Relaxed structures from a DFT study of the reaction S-S + HF → S-F + H-S of one molecule with one S-S bond in amorphous GeS2

They can include metastable forms, forms that only their symmetry keeps from distorting, and reference structures, such as a clean host or a free molecule. Many lattices were held, and may come from another functional. Learned potentials proposed many of the starting structures, and made any amorphous part.

A cell of the film with the gas or its products, at a minimum along the reaction's path (1 F, 34 Ge, 1 H and 68 S atoms), relaxed in r2SCAN+rVV10:
104
Lattice="14.2272 -0.506 -0.2694 -0.4962 14.2241 -0.0402 -0.2698 -0.0432 13.937" pbc="T T T"
Ge 9.957 1.537 0.15
Ge 12.819 3.206 0.196
Ge 2.541 8.879 0.179
Ge 6.899 1.484 0.292
S 8.638 10.129 0.748
S 13.612 1.195 0.788
S 4.785 1.58 0.876
S -0.041 5.388 1.09
S 8.742 6.383 1.147
S 11.902 8.647 1.276
S 10.952 3.295 1.382
S 5.801 8.137 1.529
Ge 11.085 6.155 1.564
S 5.492 11.886 1.612
S 8.344 1.133 1.851
Ge 8.026 8.283 1.914
S 5.453 4.972 1.987
S -0.27 12.186 2.129
S 2.701 9.431 2.367
Ge 4.895 9.9 2.469
Ge 4.57 3.029 2.569
S 2.367 2.679 2.691
Ge 12.612 10.225 2.797
S 2.123 6.273 3.627
S 10.743 10.977 3.733
Ge 1.264 11.394 3.708
Ge 5.932 12.285 3.744
S 12.054 0.218 3.931
S 13.641 3.485 3.892
S 11.441 6.305 3.879
S 8.09 12.704 3.928
Ge 6.239 4.934 4.099
S 8.345 8.525 4.099
Ge 1.636 4.166 4.171
S 8.424 4.727 4.404
S -0.214 9.706 4.409
S 4.638 13.933 4.451
S 5.543 2.87 4.559
S 5.341 10.309 4.605
Ge 9.475 6.69 4.713
Ge 11.424 12.573 5.12
Ge 13.115 1.751 5.19
S 5.437 6.591 5.366
Ge 3.251 6.204 5.548
S 8.287 1.318 6.023
S 13.357 12.01 6.104
Ge 8.128 13.331 6.051
S 2.572 4.171 6.203
S 0.727 1.39 6.41
S 11.506 2.453 6.554
Ge 4.793 13.494 6.627
S 9.536 7.426 6.859
S 2.541 7.856 6.886
S 2.915 12.344 6.871
S 10.065 12.711 6.912
S 13.091 5.877 7.003
S 6.57 12.271 7.237
S 14.008 -0.508 7.303
S 7.073 4.084 7.615
Ge 7.194 1.878 7.863
Ge 12.445 3.936 7.922
S 5.106 1.052 7.966
Ge 11.255 6.635 8.03
S 5.789 8.419 8.242
H 12.356 11.048 8.516
Ge 3.826 7.5 8.665
S 3.876 5.31 9.046
S 10.755 4.735 9.137
S 0.816 10.974 9.111
Ge 2.659 12.234 9.066
S -0.177 3.28 9.228
F 11.914 11.572 9.158
S 12.058 8.266 9.38
S 8.654 9.392 9.43
Ge 5.976 4.691 9.464
S 8.467 1.334 9.644
S 2.562 -0.054 10.016
S 4.581 11.59 10.026
Ge 6.956 8.121 10.108
S 2.7 8.366 10.382
S 7.378 5.977 10.641
S 5.255 2.96 10.694
Ge 10.391 8.889 10.733
S 0.407 11.115 11.114
S 13.412 -0.2 11.209
Ge 7.063 1.813 11.28
Ge -0.261 4.003 11.312
S 0.072 6.185 11.254
Ge 4.138 9.795 11.253
Ge 0.575 13.33 11.409
S 11.97 3.123 11.984
S 6.056 8.957 11.962
S 10.963 10.608 12.069
S 1.402 3.059 12.442
S 9.808 7.469 12.36
S 6.473 0.033 12.464
S 7.842 3.04 13.037
Ge 0.294 1.239 13.183
S 3.316 10.554 13.18
Ge 0.588 6.556 13.366
S 1.269 13.829 13.478
S 0.123 8.726 13.629
Ge 10.154 9.275 13.668
S 2.803 6.705 13.764

A cell of the film with the gas or its products, at a minimum along the reaction's path (1 F, 34 Ge, 1 H and 68 S atoms), relaxed in r2SCAN+rVV10:
104
Lattice="14.2272 -0.506 -0.2694 -0.4962 14.2241 -0.0402 -0.2698 -0.0432 13.937" pbc="T T T"
Ge 9.94 1.555 0.153
Ge 12.806 3.22 0.197
Ge 2.52 8.91 0.187
Ge 6.883 1.493 0.303
S 13.596 1.204 0.78
S 8.611 10.146 0.764
S 4.77 1.589 0.892
S -0.054 5.404 1.088
S 8.72 6.399 1.166
S 11.885 8.657 1.28
S 10.941 3.309 1.386
S 5.775 8.15 1.545
Ge 11.067 6.169 1.569
S 5.491 11.903 1.619
S 8.331 1.147 1.858
Ge 8 8.3 1.929
S 5.437 4.984 2.001
S -0.288 12.206 2.13
S 2.681 9.468 2.373
Ge 4.878 9.922 2.477
Ge 4.559 3.039 2.586
S 2.355 2.687 2.707
Ge 12.597 10.241 2.795
S 2.104 6.284 3.636
S 10.727 11 3.714
Ge 1.233 11.427 3.728
Ge 5.935 12.303 3.751
S 12.028 0.239 3.942
S 13.626 3.492 3.9
S 11.428 6.322 3.883
S 8.092 12.721 3.933
Ge 6.222 4.951 4.114
S 8.325 8.545 4.112
Ge 1.619 4.176 4.184
S 8.408 4.749 4.421
S -0.232 9.716 4.404
S 4.647 13.953 4.46
S 5.534 2.885 4.575
S 5.334 10.328 4.611
Ge 9.461 6.711 4.712
Ge 11.43 12.578 5.114
Ge 13.102 1.756 5.202
S 5.417 6.607 5.38
Ge 3.229 6.218 5.558
S 8.295 1.331 6.036
S 13.383 12.009 6.039
Ge 8.147 13.343 6.058
S 2.556 4.185 6.216
S 0.716 1.401 6.422
S 11.493 2.475 6.561
Ge 4.808 13.508 6.635
S 9.543 7.47 6.855
S 2.518 7.873 6.893
S 2.931 12.36 6.875
S 10.077 12.701 6.913
S 13.088 5.897 7.012
S 6.585 12.284 7.241
S 13.529 13.676 7.243
S 7.062 4.098 7.614
Ge 7.198 1.893 7.873
Ge 12.438 3.95 7.927
S 5.115 1.059 7.981
Ge 11.243 6.647 8.02
S 5.768 8.442 8.247
Ge 3.806 7.523 8.671
H 11.986 10.439 8.831
S 10.741 4.759 9.135
S 3.864 5.333 9.056
S 0.818 11.015 9.075
F 11.806 11.339 9.065
Ge 2.672 12.248 9.069
S -0.19 3.29 9.233
S 12.031 8.268 9.421
S 8.629 9.414 9.45
Ge 5.965 4.706 9.461
S 8.469 1.366 9.661
S 2.572 -0.043 10.026
S 4.592 11.6 10.034
Ge 6.93 8.134 10.113
S 2.677 8.394 10.384
S 7.375 5.993 10.628
S 5.246 2.978 10.697
Ge 10.343 8.897 10.769
S 0.374 11.128 11.073
S 13.404 -0.189 11.192
Ge 7.054 1.834 11.292
Ge -0.27 4.011 11.317
S 0.079 6.191 11.252
Ge 4.121 9.815 11.26
Ge 0.565 13.337 11.394
S 11.957 3.142 11.984
S 6.027 8.949 11.973
S 10.931 10.618 12.087
S 1.391 3.064 12.446
S 9.766 7.478 12.389
S 6.466 0.048 12.47
S 7.821 3.06 13.053
Ge 0.28 1.241 13.177
S 3.293 10.582 13.18
Ge 0.578 6.576 13.367
S 1.247 13.826 13.474
S 0.103 8.745 13.626
Ge 10.127 9.29 13.693
S 2.79 6.736 13.776

A cell of the film with the gas or its products, at a minimum along the reaction's path (1 F, 34 Ge, 1 H and 68 S atoms), relaxed in r2SCAN+rVV10:
104
Lattice="14.2272 -0.506 -0.2694 -0.4962 14.2241 -0.0402 -0.2698 -0.0432 13.937" pbc="T T T"
Ge 10.255 9.349 -0.205
Ge 2.342 8.989 0.147
Ge 10.01 1.548 0.248
Ge 12.848 3.194 0.289
Ge 6.966 1.544 0.353
S 8.494 10.18 0.826
S 13.701 1.216 0.905
S 4.857 1.677 0.925
S -0.045 5.407 1.148
S 8.685 6.454 1.273
S 11.775 8.709 1.306
S 10.991 3.291 1.481
S 5.691 8.198 1.603
S 5.41 11.98 1.587
Ge 11.038 6.242 1.676
S 8.38 1.196 1.936
S -0.362 12.258 1.923
S 5.492 5.048 2.034
Ge 7.921 8.345 2.022
S 2.587 9.578 2.308
Ge 4.795 10.005 2.453
Ge 4.615 3.108 2.623
S 2.411 2.722 2.696
Ge 12.55 10.353 2.716
Ge 1.2 11.599 3.538
S 2.153 6.306 3.629
S 10.681 11.125 3.623
Ge 5.848 12.385 3.729
S 11.959 0.356 3.925
S 13.645 3.574 3.912
S 8.019 12.732 3.944
S 11.422 6.449 3.978
Ge 1.643 4.201 4.167
Ge 6.263 5.019 4.152
S 8.27 8.605 4.202
S -0.235 9.899 4.329
S 5.141 -0.127 4.457
S 8.438 4.803 4.487
S 5.571 2.96 4.618
S 5.191 10.427 4.592
Ge 9.442 6.784 4.808
Ge 11.37 12.675 5.06
Ge 13.075 1.84 5.197
S 5.431 6.657 5.416
Ge 3.254 6.214 5.562
S 13.313 12.087 5.98
S 8.296 1.394 6.058
Ge 8.086 13.394 6.061
S 2.578 4.177 6.196
S 0.681 1.459 6.401
S 11.466 2.541 6.559
Ge 4.78 13.677 6.609
S 2.846 12.641 6.757
S 2.484 7.828 6.901
S 10.032 12.729 6.874
S 9.482 7.471 6.96
S 13.047 5.927 7.137
S 13.985 -0.496 7.249
H 1.176 10.605 7.242
S 6.496 12.372 7.233
S 7.127 4.194 7.742
Ge 7.226 1.974 7.912
S 5.125 1.2 7.986
Ge 12.392 3.962 7.994
Ge 11.183 6.652 8.144
S 5.698 8.365 8.316
S 0.856 10.694 8.551
Ge 3.73 7.442 8.7
Ge 2.474 12.16 8.89
S 3.807 5.247 9.059
S 10.688 4.727 9.212
S -0.267 3.244 9.29
S 11.938 8.283 9.5
S 8.514 9.387 9.524
Ge 5.918 4.715 9.552
S 8.483 1.36 9.682
S 4.418 11.517 9.826
S 1.98 14.07 9.928
Ge 6.801 8.161 10.229
S 2.588 8.275 10.414
F 13.238 10.865 10.511
S 5.264 2.955 10.776
Ge 10.25 8.871 10.823
S 7.169 6.038 10.853
Ge 3.951 9.832 11.162
Ge 7.104 1.847 11.339
S -0.022 6.18 11.292
Ge -0.302 3.989 11.366
S 13.576 -0.329 11.46
S 0.445 11.132 11.624
Ge 0.815 13.331 11.669
S 5.86 9.119 12.02
S 11.969 3.052 12.084
S 10.783 10.621 12.135
S 6.54 0.068 12.542
S 1.419 3.136 12.475
S 9.641 7.477 12.464
S 2.902 10.722 12.955
S 7.913 3.076 13.08
Ge 0.435 1.297 13.324
Ge 0.527 6.559 13.395
S 1.601 14.074 13.62
S -0.073 8.69 13.68
S 2.741 6.849 13.765

A cell of the film after the reaction (1 F, 34 Ge, 1 H and 68 S atoms), relaxed in r2SCAN+rVV10:
104
Lattice="14.2272 -0.506 -0.2694 -0.4962 14.2241 -0.0402 -0.2698 -0.0432 13.937" pbc="T T T"
Ge 2.352 8.934 0.127
Ge 10.039 1.437 0.208
Ge 6.987 1.48 0.305
Ge 12.839 3.145 0.252
S 8.483 10.154 0.819
S 13.702 1.17 0.866
S 4.877 1.644 0.879
S -0.059 5.361 1.118
S 8.68 6.425 1.233
S 11.767 8.671 1.264
S 10.977 3.217 1.433
Ge 11.028 6.198 1.638
S 5.689 8.156 1.573
S 5.413 11.937 1.566
S 8.393 1.086 1.884
S -0.38 12.224 1.878
S 5.496 5.012 2.009
Ge 7.916 8.309 2
S 2.587 9.534 2.284
Ge 4.794 9.961 2.427
Ge 4.628 3.065 2.584
S 2.422 2.678 2.657
Ge 12.548 10.309 2.679
Ge 1.193 11.581 3.488
S 2.151 6.258 3.6
S 10.687 11.07 3.611
Ge 5.856 12.332 3.709
S 11.954 0.307 3.916
S 13.649 3.52 3.88
S 11.42 6.414 3.94
S 8.028 12.662 3.928
Ge 1.648 4.15 4.134
Ge 6.264 4.974 4.128
S 8.261 8.557 4.181
S -0.224 9.87 4.288
S 5.148 -0.182 4.44
S 8.441 4.761 4.453
S 5.578 2.91 4.582
S 5.192 10.374 4.567
Ge 9.444 6.741 4.78
Ge 11.377 12.622 5.047
Ge 13.071 1.799 5.18
S 5.429 6.609 5.393
Ge 3.252 6.167 5.532
S 8.302 1.326 6.014
S 13.325 12.045 5.964
Ge 8.095 13.329 6.043
S 2.584 4.125 6.163
S 0.677 1.422 6.389
S 11.461 2.517 6.534
Ge 4.786 13.613 6.59
S 2.857 12.57 6.744
S 9.477 7.433 6.933
S 2.48 7.777 6.876
S 10.038 12.662 6.863
S 13.041 5.908 7.122
H 1.145 10.588 7.232
S 6.504 12.314 7.217
S 13.492 13.687 7.196
S 7.144 4.128 7.688
Ge 7.234 1.91 7.867
S 5.132 1.144 7.957
Ge 12.388 3.938 7.972
Ge 11.177 6.631 8.132
S 5.698 8.329 8.274
S 0.861 10.645 8.551
Ge 3.737 7.396 8.667
Ge 2.493 12.1 8.881
S 3.836 5.201 9.021
S 10.691 4.704 9.2
S -0.265 3.219 9.257
Ge 5.951 4.667 9.5
S 11.924 8.278 9.477
S 8.499 9.384 9.483
S 8.496 1.293 9.633
S 4.44 11.457 9.813
S 2.016 14.015 9.916
Ge 6.811 8.119 10.18
S 2.596 8.225 10.384
F 13.254 10.796 10.551
S 5.294 2.921 10.742
S 7.224 5.995 10.774
Ge 10.232 8.888 10.792
Ge 3.969 9.77 11.143
Ge 7.121 1.783 11.291
Ge -0.304 3.954 11.337
S -0.032 6.146 11.269
S 13.599 -0.384 11.423
S 0.477 11.081 11.639
Ge 0.842 13.283 11.654
S 11.967 3.005 12.045
S 5.869 9.03 11.994
S 10.736 10.64 12.118
S 1.419 3.101 12.442
S 9.628 7.478 12.423
S 6.527 0.012 12.489
S 2.931 10.662 12.94
S 7.962 2.989 13.033
Ge 0.441 1.257 13.287
Ge 0.522 6.513 13.372
S 1.615 14.048 13.603
S 2.739 6.791 13.742
S -0.065 8.647 13.661
Ge 9.969 9.293 13.707

A cell of the film with the gas or its products, at a minimum along the reaction's path (1 F, 34 Ge, 1 H and 68 S atoms), relaxed in r2SCAN+rVV10:
104
Lattice="14.9965 0.2922 0.1177 0.3114 13.8391 -0.1146 0.1406 -0.1104 13.7035" pbc="T T T"
S 11.954 0.384 0.172
S 3.37 3.669 0.336
Ge 11.656 5.271 0.309
S 12.554 10.443 0.392
Ge 1.766 1.682 0.484
S 1.56 10.06 0.548
S 6.235 5.585 0.73
S 8.564 1.967 0.885
S 3.22 13.875 1.1
S 9.658 5.553 1.203
Ge 12.361 12.419 1.331
Ge 14.969 4.873 1.369
Ge 10.39 0.941 1.663
S 0.106 2.404 1.748
Ge 4.843 4.357 1.956
S 5.006 8.922 2.007
S 13.002 5.533 2.09
Ge 9.324 3.606 2.203
S 1.502 5.702 2.438
S 14.304 12.665 2.423
Ge 6.028 7.007 2.478
S 10.481 12.756 2.486
S 5.18 2.295 2.721
S 6.099 12.282 2.671
S 14.224 8.87 2.757
S 8.406 9.315 2.822
S 11.084 2.549 3.053
Ge 6.379 10.167 3.251
S 7.91 7.49 3.625
S 4.606 5.743 3.673
S 8.002 4.349 3.82
Ge 0.377 7.075 3.799
Ge 14.234 10.887 3.759
Ge 6.69 2.644 4.335
S 7.86 0.768 4.519
Ge 6.58 13.072 4.716
S 12.274 11.035 4.788
S 0.965 11.135 4.89
S 12.171 7.194 5.064
S 2.045 7.709 5.13
S 13.979 6.309 5.346
S 6.048 10.048 5.472
S 4.676 13.698 5.701
S 7.531 11.417 5.873
Ge 12.346 9.234 6.088
S 1.296 1.284 6.215
Ge 1.026 9.361 6.217
S 5.886 3.361 6.29
S 9.457 3.067 6.547
S 12.836 2.482 6.591
H 11.907 6.05 6.965
S 10.346 9.729 6.952
S 2.757 4.502 7.131
S 14.121 9.197 7.463
Ge 7.531 2.616 7.603
S 9.207 6.319 7.594
S 2.53 10.176 7.611
Ge 14.53 1.56 7.728
F 12.322 5.605 7.69
Ge 5.079 0.053 7.937
Ge 11.046 2.292 7.889
Ge 2.208 2.463 7.879
S 7.268 0.473 8.122
S 14.4 13.249 8.062
S 10.453 0.235 8.43
Ge 9.788 8.272 8.524
S 4.571 7.228 8.744
Ge 3.011 5.652 9.017
S 5.325 11.976 8.967
S 3.867 1.538 9.069
S 0.416 2.529 9.213
Ge 2.855 8.603 9.157
Ge 9.219 5.015 9.407
S 1.276 7.023 9.369
S 7.871 8.93 9.404
Ge 12.607 13.47 9.435
S 7.401 3.735 9.527
S 11.147 3.8 9.622
S 11.548 8.005 9.832
Ge 14.755 11.214 10.193
S 12.348 11.439 10.173
S 3.341 4.194 10.682
S 8.66 12.34 10.703
S 12.886 1.365 10.761
S 3.064 9.977 10.893
Ge 6.408 12.476 10.925
Ge 8.238 10.21 11.206
S 8.974 5.881 11.451
Ge 10.839 2.237 11.583
Ge 10.483 7.51 11.698
S 14.871 8.905 11.89
S 6.204 10.509 12.031
S 5.372 0.385 12.094
S 1.816 1.322 12.065
S 15.037 12.54 12.178
Ge 2.038 8.741 12.424
Ge 3.51 13.215 12.417
Ge 2.582 5.105 12.579
S 0.39 4.875 12.748
S 9.538 9.248 12.723
S 12.43 3.396 12.929
S 3.498 7.096 12.883
S 12.198 7.105 13.019
Ge 14.761 10.703 13.304
